Relaxed structures from a DFT study of Ru substituting for Si at the (112)[1-10] symmetric tilt grain boundary in C11b MoSi2

They can include metastable forms and reference structures, such as a clean host or a free molecule. Learned potentials proposed many of the starting structures, and made any amorphous part.

A slab (Mo56RuSi111), relaxed in r2SCAN with the first 20 atoms held:
168
Lattice="9.056 0 0 4.528 9.0347 0 0 0 40.27" pbc="T T F"
Si 5.659 2.78 17.809
Si 10.187 2.78 17.809
Si 5.659 7.297 17.809
Si 10.187 7.297 17.809
Si 3.395 4.061 18.023
Si 7.923 4.061 18.023
Si 7.923 8.578 18.023
Si 12.451 8.578 18.023
Mo 1.131 0.563 19.155
Mo 5.659 0.563 19.155
Mo 5.659 5.081 19.155
Mo 10.187 5.081 19.155
Si 3.395 4.065 20.284
Si 7.923 4.065 20.284
Si 7.923 8.582 20.284
Si 12.451 8.582 20.284
Si 5.659 2.782 20.499
Si 10.187 2.782 20.499
Si 5.659 7.3 20.499
Si 10.187 7.3 20.499
Si 3.395 2.139 6.499
Si 7.923 2.139 6.499
Si 3.395 6.657 6.498
Si 7.923 6.657 6.498
Mo 5.659 2.81 7.292
Mo 10.187 2.81 7.292
Mo 5.659 7.327 7.292
Mo 10.187 7.327 7.292
Si 3.395 3.994 7.931
Si 7.923 3.994 7.931
Si 7.923 8.511 7.931
Si 12.451 8.511 7.931
Si 1.131 0.598 8.425
Si 5.659 0.598 8.425
Si 5.659 5.115 8.425
Si 10.187 5.115 8.425
Mo 3.395 1.732 9.191
Mo 7.923 1.732 9.191
Mo 3.395 6.25 9.191
Mo 7.923 6.25 9.191
Si 5.659 2.846 9.805
Si 10.187 2.846 9.805
Si 5.659 7.364 9.805
Si 10.187 7.364 9.805
Si 3.395 3.994 10.471
Si 7.923 3.994 10.471
Si 7.923 8.511 10.471
Si 12.451 8.511 10.471
Mo 1.131 0.601 11.132
Mo 5.659 0.601 11.132
Mo 5.659 5.119 11.131
Mo 10.187 5.119 11.131
Si 3.395 1.725 11.763
Si 7.923 1.725 11.763
Si 3.395 6.243 11.763
Si 7.923 6.243 11.763
Si 5.659 2.868 12.448
Si 10.187 2.868 12.448
Si 5.659 7.386 12.448
Si 10.187 7.386 12.448
Mo 3.395 3.997 13.074
Mo 7.923 3.997 13.074
Mo 7.923 8.514 13.074
Mo 12.451 8.514 13.074
Si 1.131 0.598 13.729
Si 5.659 0.598 13.729
Si 5.659 5.115 13.729
Si 10.187 5.115 13.729
Si 3.395 1.743 14.412
Si 7.923 1.743 14.412
Si 3.395 6.261 14.412
Si 7.923 6.261 14.412
Mo 5.659 2.867 15.065
Mo 10.187 2.867 15.065
Mo 5.659 7.384 15.065
Mo 10.187 7.384 15.065
Si 3.395 4.002 15.598
Si 7.923 4.002 15.598
Si 7.923 8.519 15.598
Si 12.451 8.519 15.598
Si 1.131 0.605 16.401
Si 5.659 0.605 16.401
Si 5.659 5.122 16.401
Si 10.187 5.122 16.401
Mo 3.395 1.738 16.956
Mo 7.923 1.738 16.956
Mo 3.395 6.256 16.955
Mo 7.923 6.256 16.955
Mo 3.395 1.741 21.357
Mo 7.923 1.741 21.355
Mo 3.395 6.259 21.356
Mo 7.923 6.259 21.355
Si 1.131 0.607 21.902
Si 5.659 0.607 21.902
Si 5.659 5.124 21.902
Si 10.187 5.124 21.902
Si 3.395 4.004 22.71
Si 7.923 4.004 22.709
Si 7.923 8.522 22.711
Si 12.451 8.522 22.709
Mo 5.659 2.87 23.247
Mo 10.186 2.87 23.247
Mo 5.659 7.387 23.247
Mo 10.187 7.387 23.247
Si 3.395 1.749 23.898
Si 7.923 1.749 23.895
Si 3.395 6.266 23.896
Si 7.923 6.266 23.895
Si 1.131 0.602 24.573
Si 5.658 0.602 24.573
Si 5.659 5.118 24.571
Si 10.187 5.118 24.571
Mo 3.395 4.002 25.243
Mo 7.923 4.002 25.239
Mo 7.923 8.521 25.242
Mo 12.451 8.522 25.241
Si 5.658 2.88 25.859
Si 10.187 2.88 25.859
Si 5.66 7.398 25.858
Si 10.185 7.399 25.858
Si 3.395 1.729 26.549
Si 7.922 1.732 26.542
Si 3.395 6.249 26.541
Si 7.923 6.249 26.535
Mo 1.136 0.616 27.178
Mo 5.653 0.616 27.178
Mo 5.653 5.128 27.175
Mo 10.192 5.128 27.175
Si 3.395 4.008 27.846
Si 7.923 4.014 27.836
Si 12.451 8.521 27.833
Si 7.923 8.529 27.854
Si 5.654 2.861 28.501
Si 10.19 2.861 28.5
Si 5.662 7.375 28.492
Si 10.183 7.375 28.492
Mo 7.922 1.744 29.14
Mo 7.922 6.249 29.128
Mo 3.395 6.258 29.141
Mo 3.394 1.728 29.203
Si 1.132 0.609 29.792
Si 5.657 0.61 29.792
Si 5.66 5.13 29.797
Si 10.185 5.13 29.796
Si 3.395 3.959 30.482
Si 7.923 3.97 30.456
Si 7.923 8.541 30.525
Si 12.451 8.501 30.454
Mo 5.646 2.873 31.06
Mo 10.199 2.873 31.059
Mo 5.673 7.364 31.057
Mo 10.172 7.364 31.056
Si 7.924 6.159 31.72
Si 7.922 1.719 31.795
Si 3.394 6.314 31.82
Ru 3.393 1.656 32.211
Si 1.161 0.583 32.326
Si 5.627 0.584 32.325
Si 5.68 5.158 32.407
Si 10.168 5.156 32.406
Mo 7.925 3.892 32.954
Mo 3.396 4.095 32.967
Mo 7.923 8.33 32.999
Mo 12.45 8.516 32.952
Si 5.586 3.161 33.676
Si 10.264 3.153 33.67
Si 5.601 7.671 33.734
Si 10.244 7.672 33.735

A slab (Mo56RuSi111), relaxed in r2SCAN with the first 20 atoms held:
168
Lattice="9.056 0 0 4.528 9.0347 0 0 0 40.27" pbc="T T F"
Si 5.659 2.78 17.809
Si 10.187 2.78 17.809
Si 5.659 7.297 17.809
Si 10.187 7.297 17.809
Si 3.395 4.061 18.023
Si 7.923 4.061 18.023
Si 7.923 8.578 18.023
Si 12.451 8.578 18.023
Mo 1.131 0.563 19.155
Mo 5.659 0.563 19.155
Mo 5.659 5.081 19.155
Mo 10.187 5.081 19.155
Si 3.395 4.065 20.284
Si 7.923 4.065 20.284
Si 7.923 8.582 20.284
Si 12.451 8.582 20.284
Si 5.659 2.782 20.499
Si 10.187 2.782 20.499
Si 5.659 7.3 20.499
Si 10.187 7.3 20.499
Si 7.727 2.224 6.338
Si 3.415 6.785 6.38
Si 3.364 2.206 6.459
Si 7.923 6.569 6.476
Ru 9.146 0.438 6.559
Mo 10.165 2.808 7.323
Mo 5.588 2.909 7.295
Mo 5.696 7.242 7.267
Mo 10.163 7.297 7.27
Si 3.34 4.024 7.924
Si 7.905 4.031 7.867
Si 7.946 8.461 7.905
Si 12.217 8.495 7.993
Si 5.586 0.652 8.371
Si 10.171 5.123 8.423
Si 1.251 0.557 8.546
Si 5.636 5.098 8.499
Mo 7.927 1.736 9.132
Mo 3.377 1.736 9.188
Mo 7.928 6.239 9.202
Mo 3.389 6.267 9.194
Si 5.675 2.853 9.794
Si 10.183 2.856 9.829
Si 5.66 7.343 9.797
Si 10.173 7.361 9.798
Si 3.397 4.001 10.478
Si 7.907 3.996 10.464
Si 7.932 8.505 10.473
Si 12.452 8.517 10.477
Mo 1.132 0.596 11.12
Mo 5.66 0.611 11.115
Mo 5.652 5.113 11.146
Mo 10.182 5.115 11.13
Si 7.931 1.727 11.74
Si 3.395 1.726 11.761
Si 3.391 6.246 11.76
Si 7.92 6.24 11.77
Si 5.657 2.869 12.446
Si 10.185 7.39 12.447
Si 10.185 2.867 12.454
Si 5.657 7.382 12.453
Mo 3.39 3.995 13.075
Mo 7.924 3.994 13.068
Mo 7.92 8.516 13.069
Mo 12.449 8.517 13.069
Si 1.13 0.594 13.736
Si 5.657 0.598 13.723
Si 5.657 5.111 13.738
Si 10.186 5.115 13.731
Si 3.395 1.743 14.411
Si 7.92 1.743 14.408
Si 3.393 6.262 14.412
Si 7.921 6.26 14.412
Mo 5.658 2.865 15.061
Mo 10.185 2.866 15.062
Mo 5.657 7.384 15.063
Mo 10.185 7.384 15.06
Si 3.393 4.001 15.599
Si 7.922 4 15.598
Si 7.922 8.519 15.598
Si 12.449 8.519 15.597
Si 1.13 0.604 16.405
Si 5.658 0.604 16.402
Si 5.658 5.121 16.405
Si 10.186 5.122 16.403
Mo 3.395 1.739 16.953
Mo 7.922 1.739 16.952
Mo 3.394 6.256 16.953
Mo 7.922 6.256 16.953
Mo 3.395 1.741 21.354
Mo 7.923 1.741 21.353
Mo 3.395 6.259 21.354
Mo 7.923 6.259 21.354
Si 1.131 0.607 21.905
Si 5.659 0.607 21.904
Si 5.659 5.124 21.904
Si 10.187 5.124 21.904
Si 3.395 4.004 22.71
Si 7.923 4.004 22.71
Si 7.923 8.521 22.71
Si 12.451 8.521 22.71
Mo 5.659 2.868 23.244
Mo 10.187 2.868 23.243
Mo 5.659 7.386 23.243
Mo 10.187 7.385 23.243
Si 3.395 1.747 23.897
Si 7.923 1.747 23.897
Si 3.395 6.265 23.897
Si 7.922 6.265 23.897
Si 1.131 0.6 24.576
Si 5.659 0.599 24.574
Si 5.659 5.118 24.574
Si 10.187 5.118 24.575
Mo 3.395 4 25.236
Mo 7.922 4 25.236
Mo 7.923 8.517 25.237
Mo 12.45 8.517 25.237
Si 5.659 2.878 25.862
Si 10.187 2.877 25.86
Si 5.659 7.394 25.864
Si 10.187 7.394 25.861
Si 3.395 1.73 26.546
Si 7.922 1.73 26.546
Si 3.395 6.247 26.548
Si 7.922 6.247 26.548
Mo 1.131 0.609 27.173
Mo 5.659 0.607 27.174
Mo 5.659 5.127 27.173
Mo 10.187 5.127 27.173
Si 3.395 4.003 27.841
Si 7.922 4.003 27.84
Si 7.921 8.518 27.84
Si 12.453 8.518 27.84
Si 5.659 2.855 28.503
Si 10.187 2.852 28.492
Si 5.659 7.375 28.518
Si 10.187 7.369 28.503
Mo 3.399 1.732 29.132
Mo 7.919 1.732 29.132
Mo 3.392 6.248 29.14
Mo 7.925 6.248 29.14
Si 1.131 0.617 29.82
Si 5.659 0.604 29.79
Si 5.659 5.122 29.789
Si 10.187 5.126 29.801
Si 3.394 3.981 30.469
Si 7.923 3.981 30.469
Si 7.921 8.498 30.466
Si 12.453 8.498 30.466
Mo 5.659 2.864 31.078
Mo 10.187 2.864 31.052
Mo 5.659 7.389 31.051
Mo 10.187 7.373 31.078
Si 3.363 1.722 31.836
Si 7.954 1.723 31.836
Si 3.406 6.257 31.849
Si 7.911 6.256 31.848
Si 5.659 0.593 32.316
Si 5.658 5.135 32.337
Si 1.131 0.547 32.413
Si 10.187 5.108 32.369
Mo 3.386 3.928 32.974
Mo 7.931 3.928 32.974
Mo 7.941 8.492 32.959
Mo 12.432 8.493 32.96
Si 10.186 3.08 33.666
Si 10.186 7.753 33.743
Si 5.658 3.279 33.767
